Relaxed point defects in MnGeN2 (Pna21)

Each is one defect in a periodic cell, named by the atoms that it adds and removes. Nearby atoms may have rearranged, and its site needn't be the most stable one. Unless it was free, the lattice is the bulk crystal's, which may come from another functional.

One interstitial He atom (Ge16HeMn16N32), relaxed in r2SCAN with the lattice free:
65
Lattice="-5.4747 -6.6277 -5.2503 -5.4571 6.6175 -5.2557 5.481 6.632 -5.2622" pbc="T T T"
Mn -3.142 4.157 -13.125
Mn -5.885 5.791 -13.118
Ge -3.113 7.465 -13.118
N -5.704 2.631 -11.287
N -3.062 7.344 -11.255
N -0.562 12.251 -11.062
N -3.256 4.31 -11.029
N -6.006 5.661 -11.025
N -0.546 5.702 -11.049
Mn -5.021 0.832 -10.497
Mn -7.605 2.5 -10.548
Mn -2.292 2.499 -10.501
Ge -5.029 4.164 -10.49
Ge -2.32 5.83 -10.489
Mn -2.28 9.125 -10.494
N -7.857 -0.687 -8.622
N -2.385 -0.686 -8.633
N -5.105 4.008 -8.629
N 0.332 4.041 -8.631
N -2.375 5.953 -8.627
N 0.374 10.644 -8.647
N -4.892 0.976 -8.406
N 0.544 0.955 -8.384
N -7.619 2.349 -8.401
N -2.17 2.358 -8.409
N 0.587 7.598 -8.421
N -2.146 8.983 -8.393
Mn -3.161 -2.471 -7.864
Mn -5.89 -0.81 -7.881
Ge -3.114 0.84 -7.867
Ge -5.848 2.486 -7.861
Ge -0.393 2.499 -7.866
Mn -3.143 4.157 -7.872
Mn 2.313 4.169 -7.867
Mn -5.875 5.805 -7.883
Mn -0.416 5.821 -7.859
Ge -3.112 7.47 -7.852
Ge 2.364 7.468 -7.872
Ge -0.352 9.118 -7.892
N -5.815 -3.982 -5.995
N -3.056 0.707 -6.005
N -5.795 2.617 -5.999
N -0.342 2.637 -6.003
N -3.077 7.341 -5.99
N 2.414 7.329 -6.009
N -3.287 -2.329 -5.772
N -3.28 4.296 -5.781
N 2.173 4.288 -5.778
N -0.552 5.676 -5.77
Mn -5.132 -5.857 -5.271
Ge -5.088 -2.435 -5.246
Ge -2.332 -0.82 -5.237
Mn -5.015 0.839 -5.246
Mn 0.429 0.847 -5.243
Mn -2.3 2.499 -5.241
Ge -5.057 4.136 -5.244
Ge 0.394 4.154 -5.237
Ge -2.336 5.818 -5.237
Ge 3.127 5.799 -5.243
He -3.982 -4.199 -4.459
N -2.382 -0.684 -3.374
N 0.35 4.019 -3.374
N 0.566 0.988 -3.146
N -2.169 2.356 -3.148
Ge -0.39 2.502 -2.604
